Tetragonal MgYPd5P2 from first principles

The starting structure is a guess, made by putting other elements into another crystal's structure, and relaxing or resizing it with learned potentials.

How was it computed?
The geometry is from r2SCAN (VASP, 450 eV cutoff) under symmetry constraints. Single-point runs followed with the hybrid HSE06 (VASP). Values from PBEsol (VASP) follow a separate relaxation.

Computing times, on virtual CPUs of a shared Intel Xeon server
Method | k-points | One run
r2SCAN (VASP) | 8×8×4 | 5.2 min on 1 CPU
PBEsol (VASP) | 8×8×4 | 98 s on 1 CPU
LAK (VASP) | 8×8×4 | 2.6 min on 4 CPUs
mBEEF (VASP) | 8×8×4 | 2.6 min on 2 CPUs
HSE06 (VASP) | 8×8×4 | 23 min on 16 CPUs
One run is the wall time to compute the 9-atom cell from scratch, at fixed geometry with those k-points, plus any analysis of its bands, orbitals and charges, which differs between methods. HSE06 (VASP) takes its exact exchange from every second k-point along each axis.

The formation energy's elemental references include orthorhombic P. HSE06 tends to make a metal's bands too wide and its moments too large, so a GGA is often nearer to measurement. The density of states is a broadened average over interpolated bands, and can be 20% or more from the value at the Fermi level itself.

Where are the atoms?
The crystal is tetragonal (P4/mmm). Its primitive cell in JSON:
{"lattice_angstrom": [[4.0869, 0.0, 0.0], [0.0, 4.0869, 0.0], [0.0, 0.0, 8.5149]], "species": ["Mg", "P", "P", "Y", "Pd", "Pd", "Pd", "Pd", "Pd"], "fractional": [[0.0, 0.0, 0.5], [0.5, 0.5, 0.1294], [0.5, 0.5, 0.8706], [0.0, 0.0, 0.0], [0.5, 0.5, 0.5], [0.0, 0.5, 0.2714], [0.0, 0.5, 0.7286], [0.5, 0.0, 0.2714], [0.5, 0.0, 0.7286]]}

What does the calculation predict?
Formation energy (eV/atom): r2SCAN gives −0.911, PBEsol gives −0.912
Volume per atom (Å³): r2SCAN gives 15.80, PBEsol gives 15.46
Bulk modulus (GPa): r2SCAN gives 146, PBEsol gives 152
Density of states within 0.4 eV of E_F (states/eV per atom): r2SCAN gives 0.25, HSE06 gives 0.17, PBEsol gives 0.27

It has no band gap in r2SCAN. It has none in HSE06 either.

What is known of its stability?
At 0 K, PBEsol finds no imaginary vibration at the zone centre.